Relaxed surfaces of GaAl4As5 (I-4)

Miller indices refer to the conventional cell with roughly a = 9.0 Å, c = 5.7 Å. A slab's termination, or an adsorbate's site, needn't be the most stable one. Unless it was free, the lattice is the bulk crystal's, which may come from another functional.

A (210) slab (24 Al, 30 As and 6 Ga atoms), relaxed in r2SCAN:
60
Lattice="5.6769 0 0 0 20.0675 0 0 0 23.9776" pbc="T T F"
As 4.335 -0.001 6.747
As 4.317 4.017 6.753
As 4.32 8.025 6.761
As 4.323 12.041 6.758
As 4.316 16.053 6.756
Al 3.164 1.999 7.438
Ga 3.156 6.02 7.449
Al 3.165 14.046 7.449
Al 3.164 18.066 7.437
Al 3.166 10.037 7.455
Ga 5.565 -0.002 8.889
Al 5.563 4.01 8.877
Al 5.57 8.026 8.882
Al 5.566 12.044 8.879
Al 5.562 16.055 8.875
As 1.314 2.007 8.998
As 1.308 6.017 9.014
As 1.31 10.035 9.005
As 1.309 14.05 9
As 1.315 18.059 9.001
As 4.178 4.013 10.943
As 4.179 8.027 10.944
As 4.181 12.038 10.945
As 4.181 16.058 10.943
As 4.173 -0.001 10.954
Al 2.746 2.007 11.021
Al 2.748 6.02 11.027
Al 2.745 10.033 11.026
Ga 2.749 14.048 11.025
Al 2.742 18.06 11.025
Al 5.584 -0.001 12.957
As 1.334 2.007 13.023
Al 5.58 4.014 12.953
As 1.343 6.016 13.035
Ga 5.587 8.026 12.953
As 1.342 10.037 13.033
Al 5.584 12.041 12.952
As 1.341 14.048 13.033
Al 5.586 16.055 12.95
As 1.34 18.061 13.035
As 4.152 0 14.98
As 4.153 4.015 14.977
As 4.147 8.024 14.978
As 4.148 12.039 14.972
As 4.146 16.057 14.964
Ga 2.727 2.008 15.088
Al 2.724 6.019 15.103
Al 2.727 10.03 15.098
Al 2.732 14.048 15.095
Al 2.725 18.064 15.101
Al 0.326 0.007 16.54
Al 0.326 4.009 16.541
Al 0.327 8.028 16.529
Al 0.328 12.037 16.523
Ga 0.317 16.054 16.529
As 1.496 2.008 17.231
As 1.478 6.021 17.222
As 1.484 10.033 17.219
As 1.482 14.049 17.217
As 1.479 18.058 17.225

A (132) slab (24 Al, 30 As and 6 Ga atoms), relaxed in r2SCAN with the first 20 atoms held:
60
Lattice="6.9518 0 0 -2.316 16.3859 0 0 0 23.9785" pbc="T T F"
Al 3.474 0 10.984
As 5.792 0.819 10.987
Al 5.794 3.275 10.984
As 1.158 4.099 10.985
Al 1.161 6.556 10.986
As 3.478 7.373 10.986
Ga 3.477 9.832 10.985
As -1.156 10.652 10.984
Al -1.157 13.11 10.988
As 1.16 13.928 10.985
Al 0.002 0.002 12.993
As 2.319 0.818 12.993
Ga 2.318 3.278 12.992
As 4.637 4.097 12.991
Al 4.635 6.556 12.995
As 0.001 7.374 12.992
Al -0.001 9.832 12.991
As 2.317 10.651 12.994
Al 2.319 13.107 12.991
As 4.635 13.93 12.992
As 5.925 0.727 6.758
As 1.282 4.012 6.769
As 3.597 7.286 6.766
As -1.04 10.566 6.769
As 1.283 13.839 6.764
Al 6.116 3.043 7.433
Ga 1.482 6.328 7.435
Al 3.801 9.602 7.443
Al -0.828 12.878 7.437
Al 1.491 16.151 7.426
Ga 6.92 0.023 8.911
Al 2.282 3.299 8.91
Al 4.6 6.58 8.906
Al -0.038 9.856 8.903
Al 2.281 13.138 8.905
As 2.296 0.838 8.981
As 4.606 4.115 8.988
As -0.03 7.396 8.994
As 2.284 10.676 8.987
As 4.608 13.945 8.988
As 5.766 0.835 14.994
As 1.124 4.121 14.99
As 3.447 7.398 14.986
As -1.186 10.669 14.99
As 1.138 13.948 14.993
Al 3.439 0.026 15.075
Al 5.755 3.298 15.068
Al 1.124 6.582 15.071
Al 3.44 9.86 15.075
Ga -1.189 13.133 15.068
Al 2.641 3.046 16.532
Ga 4.957 6.325 16.544
Al 0.327 9.601 16.543
Al 2.647 12.879 16.553
Al -1.989 16.15 16.55
As 2.438 0.736 17.21
As 4.756 4.01 17.209
As 0.12 7.284 17.214
As 2.439 10.565 17.213
As 4.768 13.835 17.221

A (310) slab (32 Al, 40 As and 8 Ga atoms), relaxed in r2SCAN:
80
Lattice="5.6769 0 0 0 28.3797 0 0 0 25.2919" pbc="T T F"
As 1.732 6.013 7.357
As 4.107 20.44 7.357
As 3.421 24.859 7.443
As 4.182 16.29 7.724
As 1.741 1.986 7.84
Al 2.88 22.481 7.954
Al 0.937 8.234 8.082
Al 3.02 18.398 8.195
Al 0.566 4.113 8.275
As 4.183 12.097 8.267
Ga 3.101 14.251 8.595
Ga 0.58 0.079 8.73
As 1.561 26.109 8.808
Al 2.733 10.114 8.882
Al 5.294 24.559 9.148
As 4.421 8.286 9.229
Al 3.038 6.252 9.417
As 1.005 22.526 9.437
Al 5.342 20.497 9.488
As 1.151 18.533 9.733
As 4.388 4.228 9.828
Al 5.483 16.473 9.804
Al 2.972 2.207 9.987
As 1.206 14.445 10.117
As 4.362 0.158 10.349
Al 5.5 12.376 10.356
As 1.404 10.536 10.935
Al 2.812 26.623 10.897
Ga 0.079 8.517 11.287
As 4.121 24.649 11.269
Ga 2.541 22.745 11.429
As 1.6 6.539 11.473
As 3.968 20.732 11.538
Al 0.158 4.554 11.817
As 4.053 16.759 11.826
Al 2.554 18.733 11.767
As 1.528 2.504 12.004
Al 2.697 14.727 12.081
Al 0.022 0.562 12.418
As 4.199 12.779 12.446
As 1.361 26.952 12.846
Al 2.86 10.79 12.874
Al 5.536 25.004 13.211
As 4.366 8.848 13.288
Al 2.996 6.798 13.474
Al 5.393 20.999 13.525
As 1.214 22.972 13.466
As 4.438 4.813 13.819
As 1.129 19 13.754
Ga 5.38 16.987 13.863
Ga 2.917 2.835 14.004
As 1.282 15.083 14.023
As 4.242 0.816 14.357
Al 5.65 13.108 14.395
As 1.524 11.194 14.943
Al 2.661 27.356 14.936
As 4.044 25.287 15.175
Al 0.134 9.145 15.305
As 1.55 7.124 15.464
Al 2.645 23.259 15.488
As 3.989 21.199 15.559
Al 2.504 19.235 15.804
Al 0.2 5.1 15.875
As 3.844 17.206 15.854
As 1.583 3.066 16.063
Al 2.456 15.172 16.144
Al 5.572 1.237 16.41
As 4.4 13.623 16.484
Ga 3.419 11.273 16.562
Ga 0.263 25.48 16.697
Al 3.405 7.239 17.017
As 1.345 27.634 17.025
Al 0.182 21.333 17.097
Al 3.775 3.118 17.21
Al 0.042 17.25 17.338
As 4.58 9.366 17.451
As 1.344 23.442 17.568
As 0.583 14.873 17.849
As 4.57 5.339 17.935
As 1.269 19.291 17.935

A (100) slab (24 Al, 30 As and 6 Ga atoms), relaxed in r2SCAN with the first 24 atoms held:
60
Lattice="8.9744 0 0 0 11.3537 0 0 0 27.4017" pbc="T T F"
Ga 4.487 2.838 11.457
As 0 4.258 11.457
Ga 4.487 8.515 11.457
As 0 9.934 11.457
As 2.69 1.42 12.355
Al 7.178 5.675 12.355
As 2.69 7.096 12.355
Al 7.178 11.352 12.355
Al 0.897 2.84 13.253
As 5.385 4.257 13.254
Al 0.897 8.517 13.253
As 5.385 9.934 13.254
Al 3.59 0.002 14.148
As 8.077 1.419 14.147
Al 3.59 5.679 14.148
As 8.077 7.096 14.147
Al 6.283 2.836 15.047
As 1.797 4.258 15.047
Al 6.283 8.513 15.047
As 1.797 9.935 15.047
Ga 0 0 15.944
As 4.487 1.419 15.944
Ga 0 5.677 15.944
As 4.487 7.096 15.944
As 5.086 1.967 7.019
As 6.765 3.768 7.605
As 7.05 9.82 7.679
Ga 0.269 10.693 7.768
Al 3.13 2.506 8.292
Al 1.946 8.94 8.405
As 0.761 6.898 8.56
Al 5.579 0.133 8.672
As 0.937 1.509 8.705
Al 5.604 5.209 9.126
Al 8.078 8.501 9.524
Al 8.008 2.886 9.607
As 3.713 10.021 9.639
As 3.462 4.361 9.766
Al 1.65 5.829 10.54
As 6.294 7.085 10.519
Al 1.82 0.025 10.557
As 6.322 1.421 10.617
Al 2.671 8.546 16.843
As 7.141 9.934 16.786
Al 2.834 2.986 16.863
As 7.166 4.248 16.882
As 1.026 1.521 17.642
Al 5.455 0.045 17.795
As 0.774 7.187 17.757
Al 5.382 5.664 17.876
Al 7.859 2.37 18.275
Al 7.88 8.648 18.731
As 3.551 10.025 18.7
As 3.725 4.061 18.838
Al 2.54 6.102 18.99
Al 1.358 11.022 19.115
Ga 4.217 7.854 19.633
As 6.41 6.979 19.724
As 6.696 0.93 19.796
As 8.374 10.481 20.384
